Relaxed structures from a DFT study of Si substituting for Co at the coincidence interface of Si-terminated CoSi2(111) with Ru(0001)

They can include metastable forms and reference structures, such as a clean host or a free molecule. Learned potentials proposed many of the starting structures, and made any amorphous part.

A periodic cell (Co34Ru52Si71), relaxed in r2SCAN with the first 34 atoms held:
157
Lattice="9.3964 3.255 0 -7.5171 6.51 0 5.6379 -1.085 23.7908" pbc="T T T"
Ru 3.912 2.855 18.976
Ru 2.38 4.944 18.976
Ru 4.955 5.226 18.976
Ru 8.289 0.727 19.127
Ru 1.214 2.445 19.085
Ru 6.659 3.095 19.085
Ru 12.126 3.571 19.127
Ru 7.745 5.472 19.127
Ru 3.374 7.486 19.085
Ru 5.478 0.576 19.239
Ru -0.377 4.727 19.239
Ru 6.146 7.722 19.239
Ru 9.387 3.257 19.702
Si 7.393 1.989 21.032
Si 11.482 2.164 21.032
Si -1.889 5.427 21.043
Si 9.285 5.617 21.032
Si 3.792 1.95 21.06
Si 1.656 5.5 21.06
Si 5.798 5.575 21.06
Co 3.749 4.342 21.362
Co 9.461 1.158 21.522
Co 7.531 4.242 21.522
Co 11.167 4.371 21.522
Co 5.596 1.034 21.928
Co -0.04 4.396 21.928
Co 5.69 7.596 21.928
Si 1.897 3.27 22.482
Si 5.603 3.274 22.482
Si 9.387 3.257 22.494
Si 3.747 6.482 22.482
Si 7.528 0.05 22.628
Si 13.093 3.25 22.628
Si 7.539 6.47 22.628
Si -1.889 5.428 0.121
Si 3.77 2.185 0.167
Si 1.87 5.404 0.168
Si 5.608 5.44 0.167
Si -0.011 2.174 0.362
Si -5.646 5.429 0.362
Si -0.01 8.682 0.362
Co 3.748 4.341 0.949
Co -3.723 4.33 0.969
Co -0.024 4.388 0.969
Co -1.922 7.563 0.969
Co 1.912 1.111 1.071
Co 7.465 4.367 1.071
Co 1.869 7.549 1.071
Si 5.595 3.233 1.77
Si -1.875 3.283 1.807
Si 1.864 3.296 1.77
Si 9.386 3.257 1.804
Si -3.753 6.483 1.806
Si -0.041 6.511 1.807
Si 3.784 6.493 1.769
Si -3.766 4.343 3.298
Si -0.009 4.346 3.298
Si 3.749 4.343 3.267
Si -1.891 7.597 3.299
Si 1.88 1.087 3.35
Si 7.504 4.354 3.35
Si 1.864 7.591 3.35
Co -1.894 3.273 4.101
Co 1.883 3.264 4.056
Co 5.615 3.266 4.057
Co 9.386 3.258 4.081
Co -3.753 6.51 4.101
Co -0.019 6.501 4.102
Co 3.748 6.497 4.055
Si -0.006 2.181 4.807
Si 7.496 2.171 4.807
Si 3.754 8.672 4.807
Si 3.754 2.172 4.861
Si -1.89 5.427 4.891
Si 1.867 5.42 4.861
Si 5.624 5.431 4.86
Si 1.883 3.253 6.335
Si 5.628 3.273 6.335
Si 3.738 6.506 6.334
Si -1.919 3.282 6.388
Si 9.388 3.258 6.356
Si -3.732 6.531 6.388
Si -0.012 6.475 6.388
Co 7.464 2.145 7.089
Co -0.012 2.224 7.089
Co 3.796 8.659 7.089
Co 3.78 2.208 7.2
Co -1.888 5.428 7.226
Co 1.885 5.385 7.198
Co 5.584 5.438 7.198
Si 1.861 1.087 7.805
Si 7.512 4.335 7.803
Si 1.874 7.604 7.805
Si 3.749 4.343 7.86
Si 5.612 1.071 8.007
Si -0.015 4.363 8.005
Si 5.65 7.592 8.006
Si 7.505 2.124 9.314
Si -0.049 2.2 9.313
Si 3.793 8.703 9.313
Si 3.748 2.144 9.469
Si -1.888 5.428 9.497
Si 1.845 5.444 9.466
Si 5.654 5.442 9.467
Co 1.805 1.077 10.033
Co 7.548 4.292 10.031
Co 1.895 7.657 10.033
Co 5.552 1.027 10.457
Co -0.023 4.439 10.456
Co 5.72 7.56 10.456
Si 9.386 3.256 10.938
Si 3.525 0.011 10.963
Si 3.747 4.339 10.959
Si 7.611 6.313 10.964
Si 0.113 6.701 10.965
Si 1.534 2.966 11.059
Si 6.042 3.114 11.054
Si 3.667 6.939 11.052
Ru -1.891 5.431 12.268
Ru 1.351 0.958 12.749
Ru 7.873 3.961 12.747
Ru 2.017 8.107 12.748
Ru 4.121 1.184 12.928
Ru 6.73 1.421 12.879
Ru -0.274 3.222 12.881
Ru 0.827 5.596 12.93
Ru 6.296 6.245 12.93
Ru 4.786 8.384 12.879
Ru 2.525 3.446 13.033
Ru 5.136 3.734 13.032
Ru 3.581 5.851 13.033
Ru 2.737 0.246 14.93
Ru 9.385 3.256 14.879
Ru 7.801 5.512 14.931
Ru 0.709 7.265 14.93
Ru 5.508 0.447 14.975
Ru 1.119 2.446 14.954
Ru 3.921 2.7 15.043
Ru 6.705 3.01 14.953
Ru -0.502 4.766 14.978
Ru 2.243 5.013 15.045
Ru 5.084 5.311 15.044
Ru 3.424 7.568 14.953
Ru 6.242 7.814 14.975
Ru 9.506 1.725 17.05
Ru 2.413 3.374 16.973
Ru 5.254 3.671 16.973
Ru 7.996 3.919 17.048
Ru 3.577 5.985 16.974
Ru 4.072 1.118 17.063
Ru 6.793 1.422 17.082
Ru -0.304 3.165 17.082
Ru 10.653 4.126 17.051
Ru -1.89 5.428 17.136
Ru 0.794 5.675 17.062
Ru 6.377 6.236 17.062
Ru 4.754 8.442 17.083

A periodic cell (Co34Ru52Si71), relaxed in r2SCAN with the first 34 atoms held:
157
Lattice="9.3964 3.255 0 -7.5171 6.51 0 5.6379 -1.085 23.7908" pbc="T T T"
Ru 3.912 2.855 18.976
Ru 2.38 4.944 18.976
Ru 4.955 5.226 18.976
Ru 8.289 0.727 19.127
Ru 1.214 2.445 19.085
Ru 6.659 3.095 19.085
Ru 12.126 3.571 19.127
Ru 7.745 5.472 19.127
Ru 3.374 7.486 19.085
Ru 5.478 0.576 19.239
Ru -0.377 4.727 19.239
Ru 6.146 7.722 19.239
Ru 9.387 3.257 19.702
Si 7.393 1.989 21.032
Si 11.482 2.164 21.032
Si -1.889 5.427 21.043
Si 9.285 5.617 21.032
Si 3.792 1.95 21.06
Si 1.656 5.5 21.06
Si 5.798 5.575 21.06
Co 3.749 4.342 21.362
Co 9.461 1.158 21.522
Co 7.531 4.242 21.522
Co 11.167 4.371 21.522
Co 5.596 1.034 21.928
Co -0.04 4.396 21.928
Co 5.69 7.596 21.928
Si 1.897 3.27 22.482
Si 5.603 3.274 22.482
Si 9.387 3.257 22.494
Si 3.747 6.482 22.482
Si 7.528 0.05 22.628
Si 13.093 3.25 22.628
Si 7.539 6.47 22.628
Si -1.912 5.424 0.123
Si 3.749 2.179 0.17
Si 1.847 5.399 0.17
Si 5.585 5.434 0.167
Si -0.044 2.168 0.363
Si -5.679 5.425 0.366
Si -0.039 8.674 0.361
Co -3.756 4.325 0.963
Co 3.722 4.333 0.956
Co -0.052 4.382 0.971
Co -1.949 7.558 0.973
Co 1.879 1.107 1.07
Co 7.432 4.358 1.073
Co 1.837 7.541 1.073
Si 5.563 3.225 1.785
Si 9.349 3.249 1.802
Si -1.913 3.275 1.803
Si 1.83 3.289 1.774
Si -3.788 6.476 1.8
Si -0.075 6.503 1.818
Si 3.749 6.484 1.773
Si 1.811 1.073 3.349
Si -3.832 4.328 3.292
Si -0.075 4.332 3.3
Si 3.686 4.326 3.278
Si -1.955 7.587 3.304
Si 7.433 4.338 3.353
Si 1.789 7.567 3.354
Co 1.813 3.249 4.063
Co 9.313 3.237 4.078
Co -1.968 3.256 4.096
Co 5.545 3.252 4.082
Co -3.825 6.496 4.088
Co -0.098 6.481 4.118
Co 3.678 6.477 4.061
Si -0.078 2.162 4.799
Si 7.421 2.151 4.818
Si 3.68 8.655 4.79
Si 3.678 2.157 4.866
Si -1.972 5.409 4.899
Si 1.79 5.399 4.871
Si 5.546 5.414 4.879
Si 9.263 3.235 6.348
Si 3.62 6.459 6.345
Si -2.016 3.248 6.374
Si 1.799 3.231 6.353
Si 5.516 3.269 6.372
Si -0.114 6.435 6.406
Si -3.841 6.519 6.367
Co 7.353 2.109 7.101
Co -0.125 2.197 7.075
Co 3.661 8.643 7.058
Co 3.685 2.175 7.204
Co 1.775 5.347 7.213
Co -2.015 5.39 7.25
Co 5.479 5.441 7.237
Si 1.754 1.071 7.777
Si 7.406 4.304 7.799
Si 1.754 7.566 7.804
Si 5.495 7.593 7.856
Si 5.499 1.042 8.012
Si -0.123 4.321 8.007
Si 3.636 4.306 8.041
Si -0.131 2.151 9.3
Si 3.601 8.691 9.274
Si 7.377 2.05 9.353
Si 3.658 2.179 9.488
Si 1.769 5.334 9.496
Si 5.497 5.299 9.486
Si -1.981 5.392 9.503
Co 1.703 1.045 10.001
Co 7.436 4.196 10.02
Co 1.785 7.596 10.048
Co 5.442 0.943 10.482
Co -0.15 4.351 10.455
Co 3.669 4.307 10.611
Si 5.79 7.442 10.839
Si 5.728 3.108 10.917
Si 9.319 3.215 10.93
Si -0.018 6.604 10.942
Si 3.518 6.644 10.895
Si 3.37 0.113 11.029
Si 1.615 3.039 10.957
Si 7.752 5.998 11.156
Ru -1.807 5.469 12.525
Ru 1.387 0.949 12.715
Ru 7.892 3.961 12.754
Ru 2.042 8.11 12.76
Ru 4.772 8.366 12.83
Ru 4.159 1.223 12.94
Ru 6.752 1.452 12.873
Ru -0.188 3.228 12.924
Ru 0.875 5.611 12.906
Ru 2.571 3.464 13.002
Ru 5.148 3.746 13.021
Ru 3.632 5.837 13.023
Ru 6.34 6.236 12.985
Ru 2.763 0.243 14.931
Ru 1.163 2.437 14.944
Ru 6.727 3.017 14.949
Ru 9.413 3.261 14.866
Ru 0.727 7.27 14.915
Ru 3.447 7.568 14.948
Ru 5.53 0.459 14.961
Ru 3.936 2.721 15.031
Ru -0.476 4.785 14.958
Ru 2.266 5.013 15.022
Ru 7.839 5.509 14.966
Ru 6.251 7.833 14.979
Ru 5.104 5.302 15.054
Ru 9.516 1.724 17.046
Ru 2.425 3.381 16.97
Ru 5.27 3.667 16.978
Ru 10.673 4.13 17.046
Ru 3.586 5.985 16.97
Ru 4.083 1.126 17.057
Ru 6.806 1.427 17.08
Ru -0.282 3.173 17.08
Ru 8.016 3.912 17.06
Ru -1.878 5.433 17.143
Ru 0.81 5.677 17.053
Ru 6.387 6.244 17.062
Ru 4.763 8.443 17.081

A periodic cell (Co34Ru52Si71), relaxed in r2SCAN with the first 34 atoms held:
157
Lattice="9.3964 3.255 0 -7.5171 6.51 0 5.6379 -1.085 23.7908" pbc="T T T"
Ru 3.912 2.855 18.976
Ru 2.38 4.944 18.976
Ru 4.955 5.226 18.976
Ru 8.289 0.727 19.127
Ru 1.214 2.445 19.085
Ru 6.659 3.095 19.085
Ru 12.126 3.571 19.127
Ru 7.745 5.472 19.127
Ru 3.374 7.486 19.085
Ru 5.478 0.576 19.239
Ru -0.377 4.727 19.239
Ru 6.146 7.722 19.239
Ru 9.387 3.257 19.702
Si 7.393 1.989 21.032
Si 11.482 2.164 21.032
Si -1.889 5.427 21.043
Si 9.285 5.617 21.032
Si 3.792 1.95 21.06
Si 1.656 5.5 21.06
Si 5.798 5.575 21.06
Co 3.749 4.342 21.362
Co 9.461 1.158 21.522
Co 7.531 4.242 21.522
Co 11.167 4.371 21.522
Co 5.596 1.034 21.928
Co -0.04 4.396 21.928
Co 5.69 7.596 21.928
Si 1.897 3.27 22.482
Si 5.603 3.274 22.482
Si 9.387 3.257 22.494
Si 3.747 6.482 22.482
Si 7.528 0.05 22.628
Si 13.093 3.25 22.628
Si 7.539 6.47 22.628
Si -1.898 5.426 0.122
Si 3.763 2.184 0.17
Si 1.863 5.401 0.171
Si 5.599 5.436 0.171
Si -0.022 2.173 0.365
Si -5.656 5.429 0.364
Si -0.017 8.676 0.365
Co -3.735 4.327 0.97
Co 3.738 4.338 0.961
Co -0.035 4.387 0.971
Co -1.931 7.561 0.971
Co 1.9 1.113 1.074
Co 7.455 4.361 1.075
Co 1.862 7.545 1.075
Si 5.584 3.229 1.78
Si -1.887 3.279 1.807
Si 1.849 3.295 1.779
Si 9.374 3.253 1.807
Si -3.767 6.482 1.803
Si -0.051 6.51 1.81
Si 3.771 6.491 1.786
Si -3.785 4.338 3.301
Si -0.036 4.343 3.303
Si 3.725 4.335 3.286
Si -1.912 7.596 3.301
Si 1.854 1.084 3.354
Si 7.482 4.343 3.359
Si 1.854 7.58 3.358
Co 9.367 3.249 4.085
Co -1.921 3.26 4.101
Co 1.849 3.262 4.07
Co 5.593 3.258 4.073
Co -3.78 6.506 4.093
Co -0.039 6.502 4.101
Co 3.742 6.486 4.082
Si -0.032 2.174 4.825
Si 7.474 2.163 4.826
Si 3.735 8.663 4.816
Si 3.721 2.168 4.862
Si -1.914 5.423 4.873
Si 1.848 5.419 4.868
Si 5.603 5.417 4.897
Si 9.364 3.24 6.354
Si -1.958 3.278 6.381
Si 1.846 3.255 6.362
Si 5.562 3.263 6.358
Si -3.777 6.523 6.379
Si -0.038 6.478 6.389
Si 3.73 6.474 6.376
Co -0.069 2.207 7.119
Co 7.425 2.151 7.117
Co 3.753 8.651 7.102
Co 3.726 2.196 7.194
Co -1.927 5.414 7.196
Co 1.859 5.393 7.193
Co 5.584 5.406 7.271
Si 1.825 1.075 7.809
Si 7.496 4.313 7.751
Si 1.841 7.593 7.82
Si 5.545 1.056 7.963
Si 3.697 4.328 8.038
Si -0.037 4.381 7.968
Si 5.607 7.591 7.99
Si 7.415 2.028 9.329
Si -0.029 2.261 9.33
Si 3.748 8.688 9.335
Si 3.667 2.181 9.469
Si -1.933 5.41 9.452
Si 1.858 5.421 9.484
Si 5.469 5.471 9.528
Co 1.735 1.09 10.041
Co 1.824 7.661 10.054
Si 7.492 4.252 10.268
Co 5.525 0.984 10.393
Co -0.052 4.395 10.396
Co 5.652 7.595 10.438
Co 3.703 4.375 10.611
Si 3.468 0.035 10.972
Si 1.691 3.102 10.951
Si 5.571 3.066 10.956
Si 7.55 6.505 11.01
Si 0.056 6.637 10.955
Si 3.619 6.769 10.959
Si 9.515 3.167 11.063
Ru -1.889 5.454 12.291
Ru 7.86 3.971 12.685
Ru 1.4 0.99 12.768
Ru 2.035 8.059 12.789
Ru 4.139 1.21 12.907
Ru 6.739 1.442 12.86
Ru -0.242 3.211 12.869
Ru 0.84 5.597 12.919
Ru 6.276 6.243 12.941
Ru 4.765 8.37 12.877
Ru 2.551 3.466 13.025
Ru 5.14 3.762 13.047
Ru 3.595 5.834 13.034
Ru 2.757 0.248 14.922
Ru 1.119 2.454 14.947
Ru 6.724 3.014 14.936
Ru 9.399 3.261 14.888
Ru 7.809 5.51 14.912
Ru 0.7 7.265 14.926
Ru 5.518 0.452 14.953
Ru 3.926 2.705 15.032
Ru -0.494 4.763 14.957
Ru 2.249 5.017 15.036
Ru 3.436 7.568 14.957
Ru 6.239 7.823 14.97
Ru 5.087 5.317 15.058
Ru 9.505 1.722 17.05
Ru 2.416 3.376 16.968
Ru 5.262 3.666 16.972
Ru 7.996 3.924 17.044
Ru 10.663 4.135 17.046
Ru 3.576 5.987 16.976
Ru 4.078 1.118 17.057
Ru 6.794 1.423 17.083
Ru -0.301 3.166 17.084
Ru -1.884 5.431 17.13
Ru 0.795 5.673 17.056
Ru 6.386 6.24 17.06
Ru 4.758 8.444 17.084

A slab (Co34Ru52Si71), relaxed in r2SCAN with the first 34 atoms held:
157
Lattice="9.3964 3.255 0 -7.5171 6.51 0 0 0 34.78" pbc="T T F"
Ru 3.912 2.855 12.574
Ru 2.38 4.944 12.574
Ru 4.955 5.226 12.574
Ru -1.651 2.217 12.725
Ru 1.214 2.445 12.683
Ru 6.659 3.095 12.683
Ru -4.788 6.826 12.725
Ru 0.772 7.237 12.725
Ru 3.374 7.486 12.683
Ru -3.25 4.467 12.837
Ru -0.377 4.727 12.837
Ru -2.039 7.086 12.837
Ru 9.387 3.257 13.3
Si -0.111 2.362 14.631
Si -5.432 5.419 14.631
Si -1.889 5.427 14.641
Si -0.124 8.499 14.631
Si 3.792 1.951 14.658
Si 1.656 5.5 14.658
Si 5.798 5.575 14.658
Co 3.749 4.342 14.96
Co 1.771 1.116 15.12
Co 7.531 4.242 15.12
Co 1.944 7.668 15.12
Co -3.706 4.341 15.526
Co -0.04 4.396 15.526
Co -1.921 7.544 15.526
Si 1.897 3.27 16.08
Si 5.603 3.274 16.08
Si 9.387 3.257 16.092
Si 3.747 6.482 16.08
Si -1.857 3.215 16.226
Si -3.821 6.505 16.226
Si 0.011 6.56 16.226
Ru 1.298 0.908 6.505
Ru -3.039 2.941 6.517
Ru -0.306 3.17 6.52
Ru 2.449 3.412 6.504
Ru 5.206 3.676 6.503
Ru 7.95 3.931 6.504
Ru -4.63 5.182 6.52
Ru -1.886 5.424 6.523
Ru 0.841 5.67 6.517
Ru 3.6 5.932 6.504
Ru -3.463 7.665 6.517
Ru -0.721 7.922 6.519
Ru 2.006 8.181 6.504
Ru -1.592 2.255 8.539
Ru 1.123 2.482 8.517
Ru 3.912 2.736 8.514
Ru 6.674 2.993 8.517
Ru 9.388 3.256 8.533
Ru 2.28 5.002 8.514
Ru 5.059 5.282 8.514
Ru -4.779 6.754 8.539
Ru 0.709 7.266 8.539
Ru 3.455 7.546 8.518
Ru -3.184 4.533 8.562
Ru -0.466 4.749 8.562
Ru -2.012 6.995 8.561
Ru 2.43 3.393 10.542
Ru 5.231 3.674 10.542
Ru 3.588 5.959 10.542
Ru -3.04 2.961 10.634
Ru 0.824 5.663 10.635
Ru -3.447 7.659 10.634
Ru 1.266 0.893 10.66
Ru -0.296 3.167 10.681
Ru 7.978 3.916 10.661
Ru -4.642 5.178 10.681
Ru -1.888 5.428 10.723
Ru -0.728 7.937 10.682
Ru 2.003 8.217 10.66
Si 3.749 4.342 17.512
Si 1.85 1.098 17.564
Si 7.508 4.319 17.565
Si 1.889 7.608 17.565
Si -3.767 4.338 17.754
Si -0.008 4.345 17.754
Si -1.892 7.597 17.754
Co 1.918 3.244 18.365
Co 5.614 3.304 18.366
Co 9.386 3.256 18.353
Co 3.715 6.475 18.366
Co -1.885 3.209 18.472
Co -3.811 6.531 18.473
Co 0.03 6.538 18.473
Si 0.029 2.156 19.171
Si 3.765 2.193 19.204
Si -5.68 5.399 19.171
Si -1.889 5.426 19.209
Si 1.882 5.398 19.204
Si 5.6 5.429 19.204
Si -0.018 8.722 19.172
Si 1.877 3.254 20.704
Si 5.627 3.26 20.705
Si 9.389 3.255 20.686
Si 3.747 6.505 20.705
Si -1.886 3.254 20.76
Si -3.769 6.51 20.76
Si -0.008 6.512 20.76
Co 0 2.161 21.464
Co 3.75 2.174 21.5
Co -5.658 5.42 21.465
Co -1.888 5.424 21.496
Co 1.873 5.422 21.5
Co 5.626 5.422 21.501
Co -0.005 8.691 21.465
Si 1.872 1.079 22.262
Si -3.775 4.339 22.252
Si -0.006 4.331 22.252
Si 3.75 4.339 22.255
Si 7.512 4.341 22.264
Si -1.884 7.6 22.253
Si 1.867 7.594 22.264
Si 0 2.175 23.76
Si 3.741 2.162 23.803
Si -5.642 5.415 23.761
Si -1.887 5.424 23.788
Si 1.872 5.437 23.804
Si 5.643 5.417 23.803
Si -0.017 8.683 23.76
Co 3.751 4.338 24.549
Co 1.852 1.063 24.579
Co -3.775 4.343 24.552
Co -0.008 4.328 24.552
Co 7.539 4.33 24.579
Co -1.876 7.599 24.552
Co 1.865 7.622 24.58
Si -1.891 3.264 25.333
Si 1.877 3.258 25.333
Si 5.623 3.256 25.334
Si 9.39 3.253 25.314
Si -3.753 6.507 25.332
Si -0.015 6.498 25.332
Si 3.752 6.501 25.333
Si 1.929 1.1 26.838
Si -3.754 4.333 26.833
Si -0.008 4.348 26.833
Si 7.468 4.376 26.838
Si 1.86 7.537 26.84
Si -1.893 7.585 26.832
Si 3.752 4.337 26.857
Co -1.897 3.24 27.637
Co 1.879 3.212 27.635
Co 5.664 3.279 27.637
Co -3.769 6.524 27.635
Co 0.009 6.503 27.636
Co 3.714 6.523 27.635
Si 9.39 3.252 28.043
Si 3.803 2.195 28.26
Si -1.886 5.423 28.268
Si 1.87 5.366 28.26
Si 5.582 5.455 28.261
Si -0.013 2.369 28.409
Si -5.467 5.329 28.408
Si -0.177 8.571 28.41

A slab (Co34Ru52Si71), relaxed in r2SCAN with the first 34 atoms held:
157
Lattice="9.3964 3.255 0 -7.5171 6.51 0 0 0 34.78" pbc="T T F"
Ru 3.912 2.855 12.574
Ru 2.38 4.944 12.574
Ru 4.955 5.226 12.574
Ru -1.651 2.217 12.725
Ru 1.214 2.445 12.683
Ru 6.659 3.095 12.683
Ru -4.788 6.826 12.725
Ru 0.772 7.237 12.725
Ru 3.374 7.486 12.683
Ru -3.25 4.467 12.837
Ru -0.377 4.727 12.837
Ru -2.039 7.086 12.837
Ru 9.387 3.257 13.3
Si -0.111 2.362 14.631
Si -5.432 5.419 14.631
Si -1.889 5.427 14.641
Si -0.124 8.499 14.631
Si 3.792 1.951 14.658
Si 1.656 5.5 14.658
Si 5.798 5.575 14.658
Co 3.749 4.342 14.96
Co 1.771 1.116 15.12
Co 7.531 4.242 15.12
Co 1.944 7.668 15.12
Co -3.706 4.341 15.526
Co -0.04 4.396 15.526
Co -1.921 7.544 15.526
Si 1.897 3.27 16.08
Si 5.603 3.274 16.08
Si 9.387 3.257 16.092
Si 3.747 6.482 16.08
Si -1.857 3.215 16.226
Si -3.821 6.505 16.226
Si 0.011 6.56 16.226
Si 3.754 4.325 4.769
Ru 2.393 3.389 6.442
Ru 5.26 3.651 6.44
Ru 3.592 5.985 6.441
Ru 1.306 0.912 6.509
Ru -3.027 2.952 6.513
Ru -0.308 3.171 6.524
Ru 7.938 3.941 6.508
Ru -4.632 5.186 6.524
Ru -1.889 5.426 6.526
Ru 0.82 5.67 6.514
Ru -3.457 7.645 6.512
Ru -0.724 7.923 6.524
Ru 2.003 8.168 6.508
Ru -1.595 2.256 8.541
Ru 1.112 2.472 8.54
Ru 3.911 2.735 8.507
Ru 6.687 2.988 8.54
Ru 9.387 3.255 8.525
Ru 2.279 5.002 8.509
Ru 5.058 5.281 8.508
Ru -4.779 6.755 8.539
Ru 0.709 7.263 8.54
Ru 3.452 7.559 8.539
Ru -3.185 4.534 8.562
Ru -0.469 4.748 8.564
Ru -2.012 6.994 8.562
Ru 2.433 3.394 10.532
Ru 5.227 3.676 10.532
Ru 3.587 5.956 10.533
Ru -3.045 2.959 10.636
Ru 0.827 5.661 10.637
Ru -3.449 7.664 10.635
Ru 1.262 0.893 10.664
Ru -0.298 3.169 10.684
Ru 7.979 3.913 10.664
Ru -4.64 5.178 10.684
Ru -1.89 5.428 10.726
Ru -0.729 7.934 10.685
Ru 2.004 8.219 10.664
Si 3.748 4.342 17.514
Si 1.848 1.098 17.562
Si 7.508 4.318 17.563
Si 1.89 7.61 17.563
Si -3.767 4.338 17.753
Si -0.008 4.345 17.753
Si -1.893 7.597 17.753
Co 1.916 3.243 18.367
Co 5.614 3.304 18.368
Co 9.386 3.256 18.355
Co 3.714 6.476 18.368
Co -1.885 3.208 18.472
Co -3.813 6.531 18.472
Co 0.03 6.539 18.473
Si 0.027 2.156 19.178
Si 3.766 2.192 19.208
Si -5.679 5.401 19.179
Si -1.889 5.426 19.209
Si 1.88 5.398 19.206
Si 5.6 5.43 19.207
Si -0.017 8.72 19.179
Si 1.875 3.254 20.706
Si 5.627 3.261 20.707
Si 9.386 3.255 20.686
Si 3.745 6.506 20.706
Si -1.888 3.253 20.759
Si -3.77 6.51 20.759
Si -0.008 6.512 20.759
Co -0.001 2.16 21.472
Co 3.75 2.175 21.502
Co -5.66 5.42 21.472
Co -1.889 5.424 21.495
Co 1.873 5.42 21.502
Co 5.623 5.423 21.503
Co -0.008 8.691 21.473
Si -3.777 4.339 22.249
Si -0.007 4.331 22.249
Si 1.87 1.079 22.254
Si 3.748 4.338 22.252
Si 7.509 4.341 22.256
Si -1.887 7.599 22.25
Si 1.865 7.593 22.255
Si 0.002 2.171 23.768
Si 3.738 2.158 23.805
Si -5.649 5.411 23.768
Si -1.889 5.422 23.791
Si 1.867 5.435 23.805
Si 5.641 5.415 23.806
Si -0.019 8.685 23.767
Co 3.749 4.335 24.547
Co 1.855 1.058 24.569
Co -3.774 4.339 24.551
Co -0.01 4.329 24.551
Co 7.536 4.334 24.572
Co -1.883 7.595 24.552
Co 1.857 7.614 24.57
Si 1.879 3.246 25.32
Si -1.896 3.26 25.328
Si 5.628 3.26 25.321
Si -3.755 6.506 25.326
Si -0.014 6.493 25.328
Si 3.742 6.498 25.321
Si 1.871 9.759 25.335
Si -3.758 4.328 26.843
Si -0.009 4.347 26.843
Si -1.901 7.585 26.843
Si 1.84 1.045 26.851
Si 3.749 4.334 26.851
Si 7.552 4.33 26.854
Si 1.853 7.637 26.856
Co -1.891 3.221 27.623
Co 1.886 3.182 27.613
Co 5.68 3.296 27.615
Co -3.794 6.521 27.622
Co 0.017 6.516 27.623
Co 3.684 6.522 27.613
Si 3.82 2.195 28.252
Si -0.007 2.291 28.275
Si 1.86 5.343 28.251
Si -5.543 5.353 28.271
Si -1.89 5.42 28.263
Si 5.567 5.467 28.253
Si -0.119 8.612 28.276
